Relaxed surfaces of Sc2Rh3Ga9 (C2/c)

Miller indices refer to the conventional cell with roughly a = 12.8 Å, b = 7.4 Å, c = 10.2 Å, beta = 114.6°. A slab's termination, or an adsorbate's site, needn't be the most stable one. Unless it was free, the lattice is the bulk crystal's, which may come from another functional.

A (001) slab (36 Ga, 12 Rh and 8 Sc atoms), relaxed in r2SCAN with the first 28 atoms held:
56
Lattice="7.3756 0 0 -3.6878 6.3948 0 0 0 32.0147" pbc="T T F"
Ga 6.406 1.061 12.132
Ga 1.386 2.422 12.12
Sc 4.301 3.207 12.136
Sc 0.613 5.311 12.127
Ga -2.302 6.096 12.143
Ga 3.091 1.067 13.71
Ga -0.625 3.211 13.709
Ga 3.06 5.314 13.779
Rh 5.48 1.094 14.468
Rh 1.844 3.197 14.467
Rh -1.793 5.301 14.465
Ga 0.628 1.081 15.154
Ga 4.313 3.184 15.225
Ga 0.597 5.328 15.223
Ga 5.989 0.299 16.79
Sc 3.074 1.084 16.806
Sc -0.613 3.188 16.797
Ga 2.302 3.973 16.813
Ga -2.718 5.333 16.802
Ga 0.625 1.088 18.379
Ga 4.316 3.191 18.449
Ga 0.597 5.339 18.38
Rh 5.532 1.075 19.137
Rh 1.793 3.178 19.135
Rh -1.793 5.366 19.138
Ga 3.06 5.353 19.824
Ga 3.063 1.061 19.895
Ga -0.597 3.205 19.893
Ga 5.935 1.712 7.215
Ga 1.078 3.164 7.219
Ga -1.431 4.599 7.188
Sc 3.05 1.025 7.611
Sc 3.112 5.329 7.617
Ga 4.41 3.166 8.984
Ga 0.58 5.215 8.981
Ga 0.572 1.135 9.061
Rh 5.455 0.963 9.824
Rh 1.965 3.207 9.827
Rh -1.86 5.35 9.799
Ga -0.622 3.193 10.393
Ga 3.088 1.046 10.579
Ga 3.074 5.304 10.578
Sc 0.603 1.068 21.47
Ga 5.074 1.87 21.477
Ga 2.734 3.218 21.464
Ga -2.304 4.569 21.465
Sc 0.622 5.348 21.478
Ga 3.078 1.097 23.266
Ga -0.631 3.213 23.263
Ga 3.083 5.326 23.279
Rh 5.565 1.024 23.724
Rh 1.779 3.211 23.725
Rh -1.808 5.399 23.721
Ga 4.306 3.207 24.441
Ga 0.618 1.082 24.572
Ga 0.612 5.344 24.574
